Relaxed structures from a DFT study of Zn(C2H5)(hfac) adsorbed on Ir(111)

They can include metastable forms and reference structures, such as a clean host or a free molecule. Learned potentials proposed many of the starting structures, and made any amorphous part.

A slab (C7F6H6Ir150O2Zn), relaxed in rev-vdW-DF2 with the first 100 atoms held:
172
Lattice="13.643 0 0 -6.8215 11.8152 0 0 0 30" pbc="T T F"
Ir 1.364 0.788 6
Ir 4.093 0.788 6
Ir 6.821 0.788 6
Ir 9.55 0.788 6
Ir 12.279 0.788 6
Ir 0 3.151 6
Ir 2.729 3.151 6
Ir 5.457 3.151 6
Ir 8.186 3.151 6
Ir 10.914 3.151 6
Ir -1.364 5.514 6
Ir 1.364 5.514 6
Ir 4.093 5.514 6
Ir 6.822 5.514 6
Ir 9.55 5.514 6
Ir -2.729 7.877 6
Ir 0 7.877 6
Ir 2.729 7.877 6
Ir 5.457 7.877 6
Ir 8.186 7.877 6
Ir -4.093 10.24 6
Ir -1.364 10.24 6
Ir 1.364 10.24 6
Ir 4.093 10.24 6
Ir 6.822 10.24 6
Ir 0 0 8.228
Ir 2.729 0 8.228
Ir 5.457 0 8.228
Ir 8.186 0 8.228
Ir 10.914 0 8.228
Ir -1.364 2.363 8.228
Ir 1.364 2.363 8.228
Ir 4.093 2.363 8.228
Ir 6.822 2.363 8.228
Ir 9.55 2.363 8.228
Ir -2.729 4.726 8.228
Ir 0 4.726 8.228
Ir 2.729 4.726 8.228
Ir 5.457 4.726 8.228
Ir 8.186 4.726 8.228
Ir -4.093 7.089 8.228
Ir -1.364 7.089 8.228
Ir 1.364 7.089 8.228
Ir 4.093 7.089 8.228
Ir 6.821 7.089 8.228
Ir -5.457 9.452 8.228
Ir -2.729 9.452 8.228
Ir 0 9.452 8.228
Ir 2.729 9.452 8.228
Ir 5.457 9.452 8.228
Ir 0 1.575 10.456
Ir 2.729 1.575 10.456
Ir 5.457 1.575 10.456
Ir 8.186 1.575 10.456
Ir 10.914 1.575 10.456
Ir -1.364 3.938 10.456
Ir 1.364 3.938 10.456
Ir 4.093 3.938 10.456
Ir 6.822 3.938 10.456
Ir 9.55 3.938 10.456
Ir -2.729 6.301 10.456
Ir 0 6.301 10.456
Ir 2.729 6.301 10.456
Ir 5.457 6.301 10.456
Ir 8.186 6.301 10.456
Ir -4.093 8.665 10.456
Ir -1.364 8.665 10.456
Ir 1.364 8.665 10.456
Ir 4.093 8.665 10.456
Ir 6.821 8.665 10.456
Ir -5.457 11.027 10.456
Ir -2.729 11.027 10.456
Ir 0 11.027 10.456
Ir 2.729 11.027 10.456
Ir 5.457 11.027 10.456
Ir 1.364 0.788 12.684
Ir 4.093 0.788 12.684
Ir 6.821 0.788 12.684
Ir 9.55 0.788 12.684
Ir 12.279 0.788 12.684
Ir 0 3.151 12.684
Ir 2.729 3.151 12.684
Ir 5.457 3.151 12.684
Ir 8.186 3.151 12.684
Ir 10.914 3.151 12.684
Ir -1.364 5.514 12.684
Ir 1.364 5.514 12.684
Ir 4.093 5.514 12.684
Ir 6.822 5.514 12.684
Ir 9.55 5.514 12.684
Ir -2.729 7.877 12.684
Ir 0 7.877 12.684
Ir 2.729 7.877 12.684
Ir 5.457 7.877 12.684
Ir 8.186 7.877 12.684
Ir -4.093 10.24 12.684
Ir -1.364 10.24 12.684
Ir 1.364 10.24 12.684
Ir 4.093 10.24 12.684
Ir 6.822 10.24 12.684
Ir 0.001 0.002 14.895
Ir 2.733 0.001 14.894
Ir 5.462 0 14.896
Ir 8.187 0.002 14.898
Ir 10.914 0.001 14.897
Ir -1.367 2.369 14.902
Ir 1.367 2.365 14.894
Ir 4.101 2.366 14.899
Ir 6.826 2.375 14.913
Ir 9.548 2.364 14.886
Ir -2.73 4.75 14.926
Ir -0.005 4.73 14.9
Ir 2.735 4.731 14.898
Ir 5.469 4.734 14.923
Ir -4.087 7.08 14.946
Ir -1.381 7.079 14.924
Ir 1.367 7.089 14.91
Ir 4.108 7.083 14.912
Ir 6.817 7.087 14.896
Ir -5.455 9.45 14.901
Ir -2.725 9.445 14.887
Ir 0.004 9.448 14.899
Ir 2.732 9.447 14.899
Ir 5.459 9.449 14.896
Ir 8.181 4.734 14.953
Ir 0.005 1.575 17.08
Ir 2.725 1.574 17.081
Ir 5.452 1.558 17.074
Ir 8.198 1.558 17.077
Ir 10.917 1.57 17.079
Ir -1.352 3.93 17.086
Ir 1.367 3.936 17.081
Ir 4.054 3.926 17.07
Ir 9.584 3.878 17.08
Ir 0.025 6.298 17.083
Ir 2.736 6.304 17.083
Ir 8.154 6.365 17.089
Ir -4.079 8.705 17.074
Ir -1.353 8.692 17.075
Ir 1.372 8.673 17.086
Ir 4.091 8.671 17.079
Ir 6.812 8.715 17.065
Ir -5.454 11.041 17.082
Ir -2.726 11.033 17.082
Ir 0.005 11.028 17.084
Ir 2.733 11.023 17.085
Ir 5.452 11.037 17.082
Ir 6.796 3.887 17.212
Ir 5.475 6.304 17.214
Ir -2.673 6.323 17.338
O 7.656 6.494 19.136
Zn 9.39 5.267 19.172
C 6.353 5.968 19.162
C 6.329 4.455 19.291
H 5.313 4.086 19.477
C -2.397 6.657 19.495
H -2.2 7.742 19.518
H -0.298 6.125 19.673
C 7.288 3.73 20.091
H -1.387 4.79 20.079
C -1.263 5.882 20.154
H -3.295 6.638 20.184
F 5.59 7.995 20.215
F 5.63 1.974 20.324
C 5.6 6.652 20.317
O 8.474 4.041 20.398
F 4.319 6.224 20.405
F 7.734 1.422 20.533
C 6.838 2.402 20.753
H -1.18 6.15 21.222
F 6.203 6.345 21.504
F 6.75 2.601 22.089

A slab (C7F6H6Ir150O2Zn), relaxed in rev-vdW-DF2 with the first 100 atoms held:
172
Lattice="13.643 0 0 -6.8215 11.8152 0 0 0 30" pbc="T T F"
Ir 1.364 0.788 6
Ir 4.093 0.788 6
Ir 6.821 0.788 6
Ir 9.55 0.788 6
Ir 12.279 0.788 6
Ir 0 3.151 6
Ir 2.729 3.151 6
Ir 5.457 3.151 6
Ir 8.186 3.151 6
Ir 10.914 3.151 6
Ir -1.364 5.514 6
Ir 1.364 5.514 6
Ir 4.093 5.514 6
Ir 6.822 5.514 6
Ir 9.55 5.514 6
Ir -2.729 7.877 6
Ir 0 7.877 6
Ir 2.729 7.877 6
Ir 5.457 7.877 6
Ir 8.186 7.877 6
Ir -4.093 10.24 6
Ir -1.364 10.24 6
Ir 1.364 10.24 6
Ir 4.093 10.24 6
Ir 6.822 10.24 6
Ir 0 0 8.228
Ir 2.729 0 8.228
Ir 5.457 0 8.228
Ir 8.186 0 8.228
Ir 10.914 0 8.228
Ir -1.364 2.363 8.228
Ir 1.364 2.363 8.228
Ir 4.093 2.363 8.228
Ir 6.822 2.363 8.228
Ir 9.55 2.363 8.228
Ir -2.729 4.726 8.228
Ir 0 4.726 8.228
Ir 2.729 4.726 8.228
Ir 5.457 4.726 8.228
Ir 8.186 4.726 8.228
Ir -4.093 7.089 8.228
Ir -1.364 7.089 8.228
Ir 1.364 7.089 8.228
Ir 4.093 7.089 8.228
Ir 6.821 7.089 8.228
Ir -5.457 9.452 8.228
Ir -2.729 9.452 8.228
Ir 0 9.452 8.228
Ir 2.729 9.452 8.228
Ir 5.457 9.452 8.228
Ir 0 1.575 10.456
Ir 2.729 1.575 10.456
Ir 5.457 1.575 10.456
Ir 8.186 1.575 10.456
Ir 10.914 1.575 10.456
Ir -1.364 3.938 10.456
Ir 1.364 3.938 10.456
Ir 4.093 3.938 10.456
Ir 6.822 3.938 10.456
Ir 9.55 3.938 10.456
Ir -2.729 6.301 10.456
Ir 0 6.301 10.456
Ir 2.729 6.301 10.456
Ir 5.457 6.301 10.456
Ir 8.186 6.301 10.456
Ir -4.093 8.665 10.456
Ir -1.364 8.665 10.456
Ir 1.364 8.665 10.456
Ir 4.093 8.665 10.456
Ir 6.821 8.665 10.456
Ir -5.457 11.027 10.456
Ir -2.729 11.027 10.456
Ir 0 11.027 10.456
Ir 2.729 11.027 10.456
Ir 5.457 11.027 10.456
Ir 1.364 0.788 12.684
Ir 4.093 0.788 12.684
Ir 6.821 0.788 12.684
Ir 9.55 0.788 12.684
Ir 12.279 0.788 12.684
Ir 0 3.151 12.684
Ir 2.729 3.151 12.684
Ir 5.457 3.151 12.684
Ir 8.186 3.151 12.684
Ir 10.914 3.151 12.684
Ir -1.364 5.514 12.684
Ir 1.364 5.514 12.684
Ir 4.093 5.514 12.684
Ir 6.822 5.514 12.684
Ir 9.55 5.514 12.684
Ir -2.729 7.877 12.684
Ir 0 7.877 12.684
Ir 2.729 7.877 12.684
Ir 5.457 7.877 12.684
Ir 8.186 7.877 12.684
Ir -4.093 10.24 12.684
Ir -1.364 10.24 12.684
Ir 1.364 10.24 12.684
Ir 4.093 10.24 12.684
Ir 6.822 10.24 12.684
Ir 0.005 0 14.9
Ir 2.731 0.004 14.901
Ir 5.457 0.004 14.904
Ir 8.186 0 14.9
Ir 10.916 -0.001 14.898
Ir -1.358 2.364 14.899
Ir 1.371 2.369 14.912
Ir 4.091 2.376 14.906
Ir 6.818 2.365 14.9
Ir 9.551 2.364 14.9
Ir -2.722 4.726 14.901
Ir 0.017 4.719 14.924
Ir 2.727 4.715 14.91
Ir 5.446 4.719 14.912
Ir 8.184 4.726 14.904
Ir -4.087 7.087 14.898
Ir -1.356 7.089 14.89
Ir 1.379 7.075 14.942
Ir 4.086 7.081 14.913
Ir 6.821 7.087 14.899
Ir -2.719 9.45 14.9
Ir 0.007 9.446 14.909
Ir 2.726 9.444 14.915
Ir -5.451 9.452 14.894
Ir 5.461 9.45 14.894
Ir 2.74 1.54 17.069
Ir -0.015 1.554 17.079
Ir 5.46 1.582 17.085
Ir 8.186 1.579 17.085
Ir 10.911 1.573 17.083
Ir -1.39 3.936 17.083
Ir 6.827 3.934 17.085
Ir 9.544 3.937 17.087
Ir -2.724 6.303 17.084
Ir -0.039 6.296 17.091
Ir 2.781 6.319 17.105
Ir 5.503 6.322 17.068
Ir 8.2 6.304 17.084
Ir -4.091 8.665 17.081
Ir -1.376 8.665 17.088
Ir 1.356 8.697 17.127
Ir 4.12 8.697 17.083
Ir 6.835 8.671 17.083
Ir -5.454 11.022 17.085
Ir -2.727 11.021 17.085
Ir -0.003 11.041 17.087
Ir 2.73 11.042 17.084
Ir 5.46 11.03 17.085
Ir 1.329 3.888 17.187
Ir 4.089 3.954 17.216
O 3.169 5.95 19.098
C 3.341 4.569 19.152
C 2.027 3.82 19.262
Zn 1.273 7.199 19.285
H 2.182 2.763 19.507
H 3.89 8.856 19.596
H 1.477 9.769 19.938
C 0.898 4.361 19.996
F 5.468 4.899 20.227
O 0.585 5.552 20.223
F 0.139 2.067 20.299
C 4.289 4.255 20.323
F 4.536 2.929 20.431
C 1.84 8.823 20.356
F -1.346 3.662 20.465
C 3.339 8.791 20.561
C -0.057 3.348 20.689
H 3.682 7.877 21.064
H 3.674 9.663 21.153
H 1.263 8.597 21.27
F 3.711 4.649 21.497
F 0.166 3.405 22.023

A slab (C7F6H6Ir150O2Zn), relaxed in rev-vdW-DF2 with the first 100 atoms held:
172
Lattice="13.643 0 0 -6.8215 11.8152 0 0 0 30" pbc="T T F"
Ir 1.364 0.788 6
Ir 4.093 0.788 6
Ir 6.821 0.788 6
Ir 9.55 0.788 6
Ir 12.279 0.788 6
Ir 0 3.151 6
Ir 2.729 3.151 6
Ir 5.457 3.151 6
Ir 8.186 3.151 6
Ir 10.914 3.151 6
Ir -1.364 5.514 6
Ir 1.364 5.514 6
Ir 4.093 5.514 6
Ir 6.822 5.514 6
Ir 9.55 5.514 6
Ir -2.729 7.877 6
Ir 0 7.877 6
Ir 2.729 7.877 6
Ir 5.457 7.877 6
Ir 8.186 7.877 6
Ir -4.093 10.24 6
Ir -1.364 10.24 6
Ir 1.364 10.24 6
Ir 4.093 10.24 6
Ir 6.822 10.24 6
Ir 0 0 8.228
Ir 2.729 0 8.228
Ir 5.457 0 8.228
Ir 8.186 0 8.228
Ir 10.914 0 8.228
Ir -1.364 2.363 8.228
Ir 1.364 2.363 8.228
Ir 4.093 2.363 8.228
Ir 6.822 2.363 8.228
Ir 9.55 2.363 8.228
Ir -2.729 4.726 8.228
Ir 0 4.726 8.228
Ir 2.729 4.726 8.228
Ir 5.457 4.726 8.228
Ir 8.186 4.726 8.228
Ir -4.093 7.089 8.228
Ir -1.364 7.089 8.228
Ir 1.364 7.089 8.228
Ir 4.093 7.089 8.228
Ir 6.821 7.089 8.228
Ir -5.457 9.452 8.228
Ir -2.729 9.452 8.228
Ir 0 9.452 8.228
Ir 2.729 9.452 8.228
Ir 5.457 9.452 8.228
Ir 0 1.575 10.456
Ir 2.729 1.575 10.456
Ir 5.457 1.575 10.456
Ir 8.186 1.575 10.456
Ir 10.914 1.575 10.456
Ir -1.364 3.938 10.456
Ir 1.364 3.938 10.456
Ir 4.093 3.938 10.456
Ir 6.822 3.938 10.456
Ir 9.55 3.938 10.456
Ir -2.729 6.301 10.456
Ir 0 6.301 10.456
Ir 2.729 6.301 10.456
Ir 5.457 6.301 10.456
Ir 8.186 6.301 10.456
Ir -4.093 8.665 10.456
Ir -1.364 8.665 10.456
Ir 1.364 8.665 10.456
Ir 4.093 8.665 10.456
Ir 6.821 8.665 10.456
Ir -5.457 11.027 10.456
Ir -2.729 11.027 10.456
Ir 0 11.027 10.456
Ir 2.729 11.027 10.456
Ir 5.457 11.027 10.456
Ir 1.364 0.788 12.684
Ir 4.093 0.788 12.684
Ir 6.821 0.788 12.684
Ir 9.55 0.788 12.684
Ir 12.279 0.788 12.684
Ir 0 3.151 12.684
Ir 2.729 3.151 12.684
Ir 5.457 3.151 12.684
Ir 8.186 3.151 12.684
Ir 10.914 3.151 12.684
Ir -1.364 5.514 12.684
Ir 1.364 5.514 12.684
Ir 4.093 5.514 12.684
Ir 6.822 5.514 12.684
Ir 9.55 5.514 12.684
Ir -2.729 7.877 12.684
Ir 0 7.877 12.684
Ir 2.729 7.877 12.684
Ir 5.457 7.877 12.684
Ir 8.186 7.877 12.684
Ir -4.093 10.24 12.684
Ir -1.364 10.24 12.684
Ir 1.364 10.24 12.684
Ir 4.093 10.24 12.684
Ir 6.822 10.24 12.684
Ir 13.64 0.001 14.905
Ir -1.36 2.364 14.908
Ir 1.365 2.367 14.897
Ir 4.1 2.357 14.898
Ir 6.827 2.355 14.902
Ir 9.551 2.352 14.899
Ir -2.721 4.725 14.895
Ir 0.004 4.74 14.912
Ir 2.73 4.725 14.894
Ir 5.462 4.722 14.896
Ir 8.192 4.723 14.894
Ir -4.084 7.09 14.898
Ir -1.35 7.091 14.922
Ir 1.36 7.085 14.899
Ir 4.094 7.09 14.903
Ir 6.826 7.089 14.893
Ir -2.714 9.447 14.913
Ir -5.453 9.454 14.896
Ir 2.722 9.465 14.949
Ir 5.452 9.458 14.89
Ir -4.087 11.813 14.897
Ir -1.359 11.809 14.89
Ir 1.385 11.802 14.918
Ir 4.076 11.806 14.914
Ir 0.007 9.44 14.955
Ir 0.013 1.577 17.083
Ir 2.728 1.581 17.084
Ir 5.457 1.579 17.08
Ir 8.196 1.587 17.09
Ir 10.918 1.612 17.075
Ir -1.36 3.943 17.086
Ir 1.37 3.934 17.078
Ir 4.101 3.928 17.08
Ir 6.828 3.937 17.081
Ir 9.549 3.937 17.084
Ir -2.758 6.27 17.068
Ir 2.765 6.262 17.065
Ir 5.471 6.298 17.081
Ir 8.182 6.301 17.081
Ir 1.406 8.605 17.097
Ir -4.11 8.668 17.071
Ir 4.13 8.657 17.075
Ir 6.831 8.659 17.079
Ir -5.45 11.034 17.084
Ir -2.729 11.044 17.076
Ir 5.482 11.024 17.072
Ir -0.021 11.085 17.081
Ir 0.01 6.312 17.211
Ir -1.424 8.666 17.207
Ir 2.791 11.056 17.41
O 1.244 8.098 19.138
C 0.143 7.229 19.16
Zn 1.037 10.224 19.191
C -1.183 7.959 19.285
H 4.685 11.411 19.295
C 3.59 11.252 19.408
H -2.008 7.256 19.462
H 10.023 0.386 19.808
H 3.68 9.127 19.977
C -1.344 9.144 20.095
F 1.525 5.564 20.218
C 0.362 6.236 20.316
F -3.694 8.57 20.308
F -0.643 5.334 20.403
O -0.49 10.018 20.414
C 3.408 10.106 20.401
F -3.129 10.667 20.556
C -2.725 9.399 20.756
H 2.375 10.005 20.811
H 4.03 10.282 21.296
F 0.39 6.914 21.503
F -2.601 9.2 22.089

A slab (C7F6H6Ir150O2Zn), relaxed in rev-vdW-DF2 with the first 100 atoms held:
172
Lattice="13.643 0 0 -6.8215 11.8152 0 0 0 30" pbc="T T F"
Ir 1.364 0.788 6
Ir 4.093 0.788 6
Ir 6.821 0.788 6
Ir 9.55 0.788 6
Ir 12.279 0.788 6
Ir 0 3.151 6
Ir 2.729 3.151 6
Ir 5.457 3.151 6
Ir 8.186 3.151 6
Ir 10.914 3.151 6
Ir -1.364 5.514 6
Ir 1.364 5.514 6
Ir 4.093 5.514 6
Ir 6.822 5.514 6
Ir 9.55 5.514 6
Ir -2.729 7.877 6
Ir 0 7.877 6
Ir 2.729 7.877 6
Ir 5.457 7.877 6
Ir 8.186 7.877 6
Ir -4.093 10.24 6
Ir -1.364 10.24 6
Ir 1.364 10.24 6
Ir 4.093 10.24 6
Ir 6.822 10.24 6
Ir 0 0 8.228
Ir 2.729 0 8.228
Ir 5.457 0 8.228
Ir 8.186 0 8.228
Ir 10.914 0 8.228
Ir -1.364 2.363 8.228
Ir 1.364 2.363 8.228
Ir 4.093 2.363 8.228
Ir 6.822 2.363 8.228
Ir 9.55 2.363 8.228
Ir -2.729 4.726 8.228
Ir 0 4.726 8.228
Ir 2.729 4.726 8.228
Ir 5.457 4.726 8.228
Ir 8.186 4.726 8.228
Ir -4.093 7.089 8.228
Ir -1.364 7.089 8.228
Ir 1.364 7.089 8.228
Ir 4.093 7.089 8.228
Ir 6.821 7.089 8.228
Ir -5.457 9.452 8.228
Ir -2.729 9.452 8.228
Ir 0 9.452 8.228
Ir 2.729 9.452 8.228
Ir 5.457 9.452 8.228
Ir 0 1.575 10.456
Ir 2.729 1.575 10.456
Ir 5.457 1.575 10.456
Ir 8.186 1.575 10.456
Ir 10.914 1.575 10.456
Ir -1.364 3.938 10.456
Ir 1.364 3.938 10.456
Ir 4.093 3.938 10.456
Ir 6.822 3.938 10.456
Ir 9.55 3.938 10.456
Ir -2.729 6.301 10.456
Ir 0 6.301 10.456
Ir 2.729 6.301 10.456
Ir 5.457 6.301 10.456
Ir 8.186 6.301 10.456
Ir -4.093 8.665 10.456
Ir -1.364 8.665 10.456
Ir 1.364 8.665 10.456
Ir 4.093 8.665 10.456
Ir 6.821 8.665 10.456
Ir -5.457 11.027 10.456
Ir -2.729 11.027 10.456
Ir 0 11.027 10.456
Ir 2.729 11.027 10.456
Ir 5.457 11.027 10.456
Ir 1.364 0.788 12.684
Ir 4.093 0.788 12.684
Ir 6.821 0.788 12.684
Ir 9.55 0.788 12.684
Ir 12.279 0.788 12.684
Ir 0 3.151 12.684
Ir 2.729 3.151 12.684
Ir 5.457 3.151 12.684
Ir 8.186 3.151 12.684
Ir 10.914 3.151 12.684
Ir -1.364 5.514 12.684
Ir 1.364 5.514 12.684
Ir 4.093 5.514 12.684
Ir 6.822 5.514 12.684
Ir 9.55 5.514 12.684
Ir -2.729 7.877 12.684
Ir 0 7.877 12.684
Ir 2.729 7.877 12.684
Ir 5.457 7.877 12.684
Ir 8.186 7.877 12.684
Ir -4.093 10.24 12.684
Ir -1.364 10.24 12.684
Ir 1.364 10.24 12.684
Ir 4.093 10.24 12.684
Ir 6.822 10.24 12.684
Ir 0.005 -0.001 14.897
Ir 2.732 0.006 14.903
Ir 5.456 0.004 14.905
Ir 8.184 -0.001 14.9
Ir -1.359 2.358 14.891
Ir 1.369 2.379 14.921
Ir 4.088 2.378 14.91
Ir 6.814 2.365 14.9
Ir 9.548 2.362 14.896
Ir -2.726 4.726 14.898
Ir 0.01 4.717 14.913
Ir 2.72 4.716 14.918
Ir 5.442 4.718 14.915
Ir 8.181 4.727 14.898
Ir -4.081 7.089 14.892
Ir -1.328 7.072 14.947
Ir 4.093 7.086 14.898
Ir 6.827 7.089 14.895
Ir -2.717 9.447 14.899
Ir 0.007 9.445 14.901
Ir 2.73 9.447 14.9
Ir -5.447 9.453 14.89
Ir 5.464 9.453 14.889
Ir 4.093 11.812 14.895
Ir 1.376 7.07 14.954
Ir -0.019 1.539 17.078
Ir 2.737 1.541 17.074
Ir 5.457 1.583 17.086
Ir 8.183 1.578 17.081
Ir 10.901 1.562 17.078
Ir -1.425 3.911 17.056
Ir 6.823 3.934 17.083
Ir 9.531 3.938 17.082
Ir -2.742 6.302 17.081
Ir 5.514 6.332 17.06
Ir 8.205 6.306 17.083
Ir 2.81 6.355 17.081
Ir -4.089 8.666 17.081
Ir -1.37 8.678 17.09
Ir 1.358 8.708 17.117
Ir 4.126 8.703 17.073
Ir 6.839 8.675 17.079
Ir -5.453 11.019 17.082
Ir -2.726 11.024 17.088
Ir -0.002 11.037 17.09
Ir 2.727 11.036 17.082
Ir 5.461 11.03 17.083
Ir 4.099 3.972 17.222
Ir -0.014 6.29 17.157
Ir 1.3 3.86 17.279
O 3.263 6.049 19.078
C 3.429 4.665 19.162
O 0.434 5.829 19.239
C 2.135 3.936 19.263
C 0.799 4.503 19.286
Zn 1.643 7.429 19.49
H 2.214 2.944 19.719
H 4.085 9.242 19.813
F -1.48 4.012 19.907
F -0.014 2.413 20.19
C -0.183 3.755 20.202
F 5.569 4.976 20.203
C 4.378 4.359 20.329
H 1.645 9.808 20.386
F 4.597 3.031 20.465
C 2.131 8.887 20.732
C 3.646 9.011 20.802
H 4.126 8.092 21.167
F 0.022 4.177 21.476
F 3.822 4.796 21.497
H 3.94 9.836 21.474
H 1.682 8.589 21.693
